Relaxed structures from a DFT study of these cases:
- the reaction In(Me2amd)2* + F* + H(Me2amd)(g) → In(Me2amd)3* + HF(g) (Me2amd = N,N'-dimethylacetamidinate) at a top In atom (originally bonded to 3 O and 3 F) on fluorinated bixbyite In2O3(111), with 3.4 F per nm²
- the reaction In(Me2amd)3* → In vacancy + In(Me2amd)3(g) (Me2amd = N,N'-dimethylacetamidinate) at a top In atom (originally bonded to 3 O and 3 F) on fluorinated bixbyite In2O3(111), with 3.4 F per nm²
- the reaction In* + 3 F* → In vacancy + InF3(g) at a top In atom (originally bonded to 3 O and 3 F) on fluorinated bixbyite In2O3(111), with 3.4 F per nm²
- the reaction In* + 3 F* + 3 H(Me2amd)(g) → In vacancy + In(Me2amd)3(g) + 3 HF(g) (Me2amd = N,N'-dimethylacetamidinate) at a top In atom (originally bonded to 3 O and 3 F) on fluorinated bixbyite In2O3(111), with 3.4 F per nm²
- a top In atom (originally bonded to 3 O and 3 F) carrying 2 Me2amd (the surface has 2 F fewer; Me2amd = N,N'-dimethylacetamidinate) on fluorinated bixbyite In2O3(111), with 3.4 F per nm²
- a top In atom (originally bonded to 3 O and 3 F) carrying 3 Me2amd (the surface has 3 F fewer; Me2amd = N,N'-dimethylacetamidinate) on fluorinated bixbyite In2O3(111), with 3.4 F per nm²

They can include metastable forms and reference structures, such as a clean host or a free molecule. Learned potentials proposed many of the starting structures, and made any amorphous part.

A slab (C12F9H27In48N6O66), relaxed in r2SCAN+rVV10 with the first 43 atoms held:
168
Lattice="14.3236 0 0 -7.1618 12.4046 0 0 0 27.5" pbc="T T F"
F 4.151 0.143 6.001
F 12.12 3.526 6
F 5.206 8.733 6
F -0.077 6.39 6.285
F 1.662 9.144 6.285
F -1.592 9.274 6.285
O 3.451 6.006 6.653
O -3.689 6.41 6.653
O 0.23 12.391 6.653
O 8.844 3.03 6.839
O 5.36 3.228 6.839
O 7.274 6.145 6.839
O 10.521 0.148 6.889
O 2.026 3.216 6.889
O 8.93 9.039 6.889
In -1.907 5.341 7.19
In 3.485 8.084 7.189
In -1.586 11.382 7.19
In 3.672 1.929 7.34
In 7.034 1.99 7.258
In 10.812 2.217 7.339
In 9.079 5.097 7.258
In 5.366 5.315 7.258
In 6.993 8.256 7.339
In -0.003 8.269 7.433
In 1.715 5.209 7.535
In -3.512 8.311 7.535
In 1.789 11.287 7.535
In 0.351 2.24 7.654
In -5.401 10.977 7.653
In 5.042 11.591 7.654
O 1.878 0.639 7.798
O 12.827 1.309 7.797
O 6.772 10.455 7.797
O -0.246 4.362 8.107
O 3.502 10.012 8.106
O -3.265 10.432 8.107
O 5.278 0.785 8.201
O 11.001 4.179 8.202
O 5.2 7.438 8.201
O -1.668 7.31 8.318
O 1.661 7.307 8.317
O -0.001 10.191 8.318
O 5.463 4.945 9.348
O 7.303 2.241 9.352
O 8.741 5.207 9.366
O 10.54 1.843 9.559
O 3.482 2.361 9.558
O 7.463 8.218 9.575
O 1.95 4.885 9.714
O -3.899 8.248 9.724
O 1.951 11.673 9.704
O 0.303 2.051 9.817
O -5.556 11.123 9.821
O 5.243 11.654 9.805
In 12.566 1.362 10.15
In 2.045 0.854 10.188
In 5.374 1.327 10.193
In 10.489 4.013 10.212
In 5.604 7.081 10.206
In 6.859 10.213 10.196
In -0.006 4.162 10.304
In -3.571 10.327 10.275
In 3.575 10.332 10.262
In 7.167 4.131 10.377
In 1.801 6.928 10.446
In 0.271 10.496 10.434
In 8.762 1.187 10.531
In 3.814 4.228 10.53
In -2.066 7.36 10.485
In 8.91 6.997 10.559
O 1.857 9.047 10.72
O -0.3 6.266 10.811
O -1.569 9.502 10.763
O -1.92 3.452 10.937
O 5.13 9.022 10.926
O -3.222 12.34 10.919
O 6.858 0.072 11.084
O 3.816 6.396 11.115
O 10.799 5.896 11.185
O 5.567 3.075 11.424
O 8.877 3.222 11.411
O 7.057 6.052 11.411
O 12.599 1.024 12.211
O 1.763 1.001 12.261
O 7.062 10.465 12.28
O -3.881 10.112 12.404
O 3.524 10.704 12.387
O 0.303 3.994 12.475
O 3.271 4.145 12.621
O 9.031 0.706 12.703
O 1.601 7.029 12.654
O 9.111 7.513 12.677
O -1.897 7.572 12.847
In 2.112 9.124 12.877
In -1.779 9.66 12.898
O 0.358 10.265 12.876
In -0.229 6.066 13.021
In -1.589 2.948 13.106
In 5.34 9.516 13.134
In -3.788 12.299 13.107
In 7.059 0.077 13.196
In 11.023 0.213 13.255
In 1.837 2.783 13.339
In 3.552 6.174 13.277
In 10.652 6.183 13.321
In 8.576 9.472 13.26
In 8.938 2.871 13.494
In 5.17 3.198 13.496
In 7.275 6.321 13.488
H -0.161 0.469 13.63
O -1.948 4.947 13.835
O 8.883 4.958 13.848
O 3.776 8.229 13.792
O -1.89 11.571 13.759
O 6.972 2.109 13.928
O 5.46 5.279 13.92
O 10.888 2.238 14.043
O 3.661 1.833 14.094
O 6.903 8.321 14.063
F -5.011 11.037 14.53
F 4.855 11.218 14.533
C -0.014 0.755 14.667
N 0.038 2.251 14.766
H 0.893 0.266 15.012
H -1.226 8.099 15.086
H -3.361 8.773 15.064
N 2.132 5.29 15.226
N 0.213 6.6 15.2
H 0.427 8.725 15.192
H 13.472 0.386 15.262
H 3.442 3.704 15.618
N -3.599 6.749 15.555
C -0.258 7.949 15.56
C 1.386 6.215 15.79
C -3.855 8.159 15.821
H 9.404 8.425 15.799
In -1.68 5.237 15.932
C 0.258 2.613 16.074
C 3.164 4.663 16.065
H 4.076 5.264 16.144
H 2.033 1.405 16.193
H 8.113 6.91 16.195
C 9.99 5.835 16.258
H 8.97 3.336 16.434
N 10.589 4.695 16.471
H -0.403 8.074 16.631
N -0.366 3.6 16.662
H 10.549 2.661 16.841
H 8.004 5.232 16.766
C 8.617 6.132 16.771
H -3.454 8.46 16.794
C 1.264 1.798 16.856
H 2.007 7.939 16.863
C 9.905 3.529 16.977
H 2.804 4.443 17.073
C 1.76 6.896 17.079
H 0.779 0.949 17.344
H 2.628 6.448 17.549
H 1.742 2.396 17.626
F -1.45 6.326 17.627
H 8.685 6.486 17.805
H 0.914 6.893 17.769
H 9.66 3.628 18.04
C -0.116 3.812 18.096
H 0.872 4.247 18.279
H -0.847 4.52 18.477
H -0.191 2.875 18.649

A molecule (C12H27InN6), relaxed in r2SCAN+rVV10:
46
C12H27InN6
In 0.008 0.009 0.01
N -1.826 -1.2 -0.435
C -2.684 -2.242 0.06
C -1.964 -0.69 -1.652
C -3.078 -1.11 -2.563
N -1.038 0.201 -1.97
C -1.043 0.941 -3.204
H -2.362 -2.514 1.065
H -3.737 -1.935 0.126
H -2.648 -3.156 -0.551
H -4.044 -0.927 -2.088
H -3.051 -0.588 -3.515
H -3.019 -2.185 -2.752
H -1.966 1.516 -3.359
H -0.221 1.656 -3.182
H -0.896 0.305 -4.087
N 1.002 -1.28 1.553
C 1.031 -1.619 2.95
C 1.858 -1.797 0.682
C 2.876 -2.82 1.088
N 1.724 -1.328 -0.549
C 2.495 -1.806 -1.666
H 0.835 -2.684 3.136
H 1.988 -1.375 3.431
H 0.258 -1.05 3.466
H 3.509 -2.424 1.884
H 3.508 -3.125 0.258
H 2.378 -3.704 1.493
H 2.149 -1.301 -2.567
H 3.569 -1.594 -1.567
H 2.384 -2.885 -1.838
N 1.035 2.003 0.132
C 2.218 2.716 -0.271
C 0.127 2.505 0.955
C 0.161 3.903 1.493
N -0.84 1.656 1.274
C -1.964 2.043 2.084
H 2.829 2.054 -0.884
H 2.839 3.036 0.577
H 1.997 3.607 -0.875
H 0.241 3.885 2.583
H -0.772 4.418 1.255
H 0.991 4.479 1.092
H -1.671 2.393 3.083
H -2.571 2.836 1.625
H -2.613 1.179 2.22
